Relaxed structures from a DFT study of O2 adsorbed on amorphous Al2O3 with 7.2 F per nm²

They can include metastable forms and reference structures, such as a clean host or a free molecule. Learned potentials proposed many of the starting structures, and made any amorphous part.

A slab (Al36F8H6O55, net moment 2 μB), relaxed in r2SCAN+rVV10 with the first 52 atoms held:
105
Lattice="10.3634 0 0 -0.0736 10.699 0 0 0 28" pbc="T T F"
H 0.559 4.656 5
H 9.607 0.713 5.199
H 5.632 10.403 5.731
O 0.467 5.129 5.829
O 9.748 10.666 5.761
H 9.216 6.821 6.071
O 5.081 10.394 6.52
H 5.85 3.325 6.611
H 1.074 0.032 6.696
O 8.667 6.339 6.703
O 9.895 2.857 6.856
O 7.309 9.059 6.923
O 7.394 1.112 7.008
O 5.21 2.731 7.013
O 2.407 3.369 7.13
Al 9.449 4.684 7.081
Al 1.776 5.05 7.104
O 2.843 6.349 7.106
Al 8.641 10.293 7.097
O 1.708 0.529 7.281
Al 1.059 2.227 7.485
Al 5.694 1.061 7.626
O 7.882 4.029 7.639
O 9.609 8.793 7.656
Al 8.473 2.212 7.85
Al 5.698 9.097 7.78
Al 8.071 7.673 7.858
O 3.776 9.044 8.201
Al 3.864 3.176 8.336
O 0.419 4.942 8.326
O 9.387 0.712 8.424
Al 3.141 7.388 8.432
O 4.031 1.361 8.509
O 6.329 7.542 8.528
Al 2.936 10.63 8.5
O 5.972 10.427 8.972
Al 6.879 4.149 9.114
O 0.801 2.328 9.245
O 5.134 4.168 9.174
Al 10.305 8.272 9.16
O 1.593 7.613 9.329
O 9.011 7.104 9.36
O 7.605 2.534 9.503
O 2.728 4.054 9.619
Al 0.226 0.58 9.739
O 4.096 6.629 9.674
Al 0.954 4.024 9.782
O 1.936 10.629 9.955
O 7.274 5.504 10.122
Al 5.875 6.843 10.183
O 9.971 9.604 10.252
Al 4.009 4.947 10.604
Al 8.88 5.944 10.699
Al 5.892 10.091 10.683
O 10.067 4.608 10.886
Al 8.131 1.838 11.043
Al 1.982 7.237 11.043
O 9.811 1.268 11.225
O 6.342 8.375 11.212
O 7.015 0.557 11.471
O 2.477 5.627 11.528
O 5.213 5.71 11.646
O 0.298 7.428 11.656
Al 2.601 10.424 11.688
O 4.459 10.546 11.661
Al 10.069 9.136 11.903
O 2.762 8.524 11.981
O 8.051 3.242 12.105
O 2.303 1.423 12.331
O 5.225 2.489 12.301
O 8.61 5.896 12.521
O 0.896 10.177 12.586
Al 0.454 1.199 12.748
Al 9.565 4.266 12.7
Al 5.747 0.687 12.944
F 0.444 3.008 12.905
O 8.835 8.5 12.945
Al 3.621 2.328 13.05
Al 7.048 8.489 12.966
Al 6.64 3.156 13.197
Al 2.258 5.223 13.268
Al 5.119 5.939 13.383
Al 9.968 6.964 13.365
O 0.546 5.432 13.474
O 3.238 3.888 13.57
Al 2.753 8.141 13.725
O 6.595 9.995 13.687
O 6.48 7.043 13.8
O 3.46 6.522 13.859
O 9.523 1.185 14.031
O 6.178 4.642 14.004
F 4.273 1.036 14.061
O 6.825 1.677 14.08
Al 7.682 5.641 14.189
F 1.05 7.874 14.16
O 8.715 4.087 14.381
F 3.414 9.322 14.639
Al 7.928 0.398 14.665
F 8.963 6.707 14.858
Al 9.419 2.631 15.137
F 8.301 9.877 15.704
F 0.524 2.98 15.809
F 8.303 1.793 16.132
O 7.147 5.6 16.493
O 6.858 4.585 17.073

A slab (Al36F8H6O55, net moment 2 μB), relaxed in r2SCAN+rVV10 with the first 52 atoms held:
105
Lattice="10.3634 0 0 -0.0736 10.699 0 0 0 28" pbc="T T F"
H 0.559 4.656 5
H 9.607 0.713 5.199
H 5.632 10.403 5.731
O 0.467 5.129 5.829
O 9.748 10.666 5.761
H 9.216 6.821 6.071
O 5.081 10.394 6.52
H 5.85 3.325 6.611
H 1.074 0.032 6.696
O 8.667 6.339 6.703
O 9.895 2.857 6.856
O 7.309 9.059 6.923
O 7.394 1.112 7.008
O 5.21 2.731 7.013
O 2.407 3.369 7.13
Al 9.449 4.684 7.081
Al 1.776 5.05 7.104
O 2.843 6.349 7.106
Al 8.641 10.293 7.097
O 1.708 0.529 7.281
Al 1.059 2.227 7.485
Al 5.694 1.061 7.626
O 7.882 4.029 7.639
O 9.609 8.793 7.656
Al 8.473 2.212 7.85
Al 5.698 9.097 7.78
Al 8.071 7.673 7.858
O 3.776 9.044 8.201
Al 3.864 3.176 8.336
O 0.419 4.942 8.326
O 9.387 0.712 8.424
Al 3.141 7.388 8.432
O 4.031 1.361 8.509
O 6.329 7.542 8.528
Al 2.936 10.63 8.5
O 5.972 10.427 8.972
Al 6.879 4.149 9.114
O 0.801 2.328 9.245
O 5.134 4.168 9.174
Al 10.305 8.272 9.16
O 1.593 7.613 9.329
O 9.011 7.104 9.36
O 7.605 2.534 9.503
O 2.728 4.054 9.619
Al 0.226 0.58 9.739
O 4.096 6.629 9.674
Al 0.954 4.024 9.782
O 1.936 10.629 9.955
O 7.274 5.504 10.122
Al 5.875 6.843 10.183
O 9.971 9.604 10.252
Al 4.009 4.947 10.604
Al 8.88 5.943 10.698
Al 5.892 10.092 10.683
O 10.068 4.608 10.886
Al 8.131 1.838 11.043
Al 1.984 7.238 11.042
O 9.812 1.268 11.225
O 6.342 8.376 11.211
O 7.016 0.557 11.47
O 2.478 5.628 11.528
O 5.213 5.711 11.646
O 0.3 7.43 11.655
Al 2.602 10.425 11.687
O 4.459 10.548 11.66
Al 10.07 9.137 11.903
O 2.764 8.525 11.981
O 8.052 3.242 12.107
O 2.304 1.424 12.331
O 5.227 2.489 12.302
O 8.611 5.896 12.521
O 0.898 10.178 12.586
Al 0.453 1.2 12.75
Al 9.565 4.266 12.702
Al 5.749 0.688 12.943
F 0.444 3.008 12.91
O 8.835 8.5 12.943
Al 3.622 2.328 13.049
Al 7.048 8.49 12.962
Al 6.641 3.157 13.201
Al 2.259 5.223 13.267
Al 5.12 5.939 13.383
Al 9.97 6.964 13.361
O 0.547 5.431 13.474
O 3.239 3.888 13.569
Al 2.755 8.141 13.725
O 6.594 9.994 13.686
O 6.48 7.046 13.797
O 3.461 6.522 13.858
O 9.524 1.183 14.034
O 6.179 4.644 14.005
F 4.274 1.036 14.06
O 6.828 1.675 14.079
Al 7.681 5.642 14.191
F 1.052 7.874 14.159
O 8.712 4.088 14.385
F 3.415 9.318 14.644
Al 7.929 0.396 14.67
F 8.971 6.707 14.855
Al 9.41 2.63 15.142
F 8.294 9.861 15.7
F 0.509 2.977 15.826
F 8.299 1.771 16.129
O 7.059 5.769 16.457
O 7.282 6.729 17.152

A slab (Al36F8H6O55, net moment 2 μB), relaxed in r2SCAN+rVV10 with the first 52 atoms held:
105
Lattice="10.3634 0 0 -0.0736 10.699 0 0 0 28" pbc="T T F"
H 0.559 4.656 5
H 9.607 0.713 5.199
H 5.632 10.403 5.731
O 0.467 5.129 5.829
O 9.748 10.666 5.761
H 9.216 6.821 6.071
O 5.081 10.394 6.52
H 5.85 3.325 6.611
H 1.074 0.032 6.696
O 8.667 6.339 6.703
O 9.895 2.857 6.856
O 7.309 9.059 6.923
O 7.394 1.112 7.008
O 5.21 2.731 7.013
O 2.407 3.369 7.13
Al 9.449 4.684 7.081
Al 1.776 5.05 7.104
O 2.843 6.349 7.106
Al 8.641 10.293 7.097
O 1.708 0.529 7.281
Al 1.059 2.227 7.485
Al 5.694 1.061 7.626
O 7.882 4.029 7.639
O 9.609 8.793 7.656
Al 8.473 2.212 7.85
Al 5.698 9.097 7.78
Al 8.071 7.673 7.858
O 3.776 9.044 8.201
Al 3.864 3.176 8.336
O 0.419 4.942 8.326
O 9.387 0.712 8.424
Al 3.141 7.388 8.432
O 4.031 1.361 8.509
O 6.329 7.542 8.528
Al 2.936 10.63 8.5
O 5.972 10.427 8.972
Al 6.879 4.149 9.114
O 0.801 2.328 9.245
O 5.134 4.168 9.174
Al 10.305 8.272 9.16
O 1.593 7.613 9.329
O 9.011 7.104 9.36
O 7.605 2.534 9.503
O 2.728 4.054 9.619
Al 0.226 0.58 9.739
O 4.096 6.629 9.674
Al 0.954 4.024 9.782
O 1.936 10.629 9.955
O 7.274 5.504 10.122
Al 5.875 6.843 10.183
O 9.971 9.604 10.252
Al 4.009 4.947 10.604
Al 8.88 5.944 10.699
Al 5.892 10.091 10.684
O 10.067 4.609 10.886
Al 8.131 1.838 11.043
Al 1.982 7.237 11.043
O 9.811 1.269 11.225
O 6.342 8.375 11.213
O 7.016 0.557 11.471
O 2.478 5.627 11.528
O 5.213 5.71 11.646
O 0.298 7.429 11.656
Al 2.602 10.424 11.688
O 4.459 10.547 11.661
Al 10.069 9.136 11.904
O 2.762 8.524 11.981
O 8.051 3.242 12.105
O 2.304 1.423 12.331
O 5.226 2.489 12.301
O 8.61 5.896 12.521
O 0.897 10.178 12.585
Al 0.454 1.2 12.748
Al 9.565 4.266 12.7
Al 5.747 0.688 12.944
F 0.445 3.008 12.905
O 8.835 8.5 12.945
Al 3.622 2.329 13.05
Al 7.048 8.489 12.966
Al 6.641 3.156 13.198
Al 2.259 5.223 13.268
Al 5.119 5.939 13.383
Al 9.968 6.964 13.366
O 0.547 5.432 13.474
O 3.24 3.889 13.57
Al 2.753 8.142 13.725
O 6.595 9.995 13.687
O 6.48 7.043 13.8
O 3.46 6.523 13.858
O 9.523 1.185 14.031
O 6.178 4.643 14.004
F 4.274 1.038 14.061
O 6.826 1.677 14.08
Al 7.682 5.641 14.19
F 1.05 7.875 14.16
O 8.715 4.087 14.381
F 3.414 9.323 14.638
Al 7.929 0.399 14.667
F 8.964 6.706 14.858
Al 9.42 2.631 15.137
F 8.303 9.875 15.702
F 0.525 2.978 15.809
F 8.304 1.791 16.131
O 7.156 5.606 16.494
O 6.853 4.598 17.08

A slab (Al36F8H6O55, net moment 2 μB), relaxed in r2SCAN+rVV10 with the first 52 atoms held:
105
Lattice="10.3634 0 0 -0.0736 10.699 0 0 0 28" pbc="T T F"
H 0.56 4.66 5
H 9.61 0.71 5.2
H 5.63 10.4 5.73
O 0.47 5.13 5.83
O 9.75 10.67 5.76
H 9.22 6.82 6.07
O 5.08 10.39 6.52
H 5.85 3.32 6.61
H 1.07 0.03 6.7
O 8.67 6.34 6.7
O 9.9 2.86 6.86
O 7.31 9.06 6.92
O 7.39 1.11 7.01
O 5.21 2.73 7.01
O 2.41 3.37 7.13
Al 9.45 4.68 7.08
Al 1.78 5.05 7.1
O 2.84 6.35 7.11
Al 8.64 10.29 7.1
O 1.71 0.53 7.28
Al 1.06 2.23 7.48
Al 5.69 1.06 7.63
O 7.88 4.03 7.64
O 9.61 8.79 7.66
Al 8.47 2.21 7.85
Al 5.7 9.1 7.78
Al 8.07 7.67 7.86
O 3.78 9.04 8.2
Al 3.86 3.18 8.34
O 0.42 4.94 8.33
O 9.39 0.71 8.42
Al 3.14 7.39 8.43
O 4.03 1.36 8.51
O 6.33 7.54 8.53
Al 2.94 10.63 8.5
O 5.97 10.43 8.97
Al 6.88 4.15 9.11
O 0.8 2.33 9.24
O 5.13 4.17 9.17
Al 10.3 8.27 9.16
O 1.59 7.61 9.33
O 9.01 7.1 9.36
O 7.6 2.53 9.5
O 2.73 4.05 9.62
Al 0.23 0.58 9.74
O 4.1 6.63 9.67
Al 0.95 4.02 9.78
O 1.94 10.63 9.96
O 7.27 5.5 10.12
Al 5.88 6.84 10.18
O 9.97 9.6 10.25
Al 4.01 4.95 10.6
Al 8.88 5.937 10.689
Al 5.891 10.091 10.683
O 10.063 4.602 10.881
Al 8.129 1.837 11.041
Al 1.979 7.237 11.045
O 9.811 1.27 11.222
O 6.343 8.376 11.208
O 7.017 0.554 11.471
O 2.475 5.627 11.528
O 5.214 5.703 11.648
O 0.295 7.426 11.658
Al 2.603 10.423 11.693
O 4.46 10.546 11.662
Al 10.066 9.133 11.903
O 2.758 8.524 11.985
O 8.046 3.243 12.101
O 2.307 1.421 12.339
O 5.231 2.489 12.311
O 8.61 5.894 12.505
O 0.892 10.177 12.584
Al 0.455 1.199 12.748
Al 9.57 4.257 12.691
Al 5.749 0.687 12.948
F 0.453 3.009 12.895
O 8.832 8.492 12.946
Al 7.044 8.49 12.962
Al 3.625 2.33 13.056
Al 6.646 3.153 13.213
Al 2.253 5.224 13.273
Al 5.105 5.93 13.386
Al 9.964 6.964 13.37
O 0.537 5.429 13.467
O 3.249 3.897 13.565
Al 2.745 8.144 13.731
O 6.593 9.992 13.689
O 6.474 7.037 13.781
O 3.454 6.527 13.854
O 9.524 1.191 14.025
O 6.178 4.644 14.024
F 4.277 1.038 14.066
O 6.832 1.67 14.084
Al 7.68 5.639 14.12
F 1.038 7.872 14.163
O 8.702 4.082 14.366
F 3.398 9.333 14.639
Al 7.937 0.393 14.671
F 8.929 6.678 14.861
Al 9.408 2.632 15.137
F 8.332 9.851 15.674
F 0.515 2.987 15.799
F 8.308 1.762 16.127
O 1.808 5.629 16.339
O 2.193 6.7 16.739
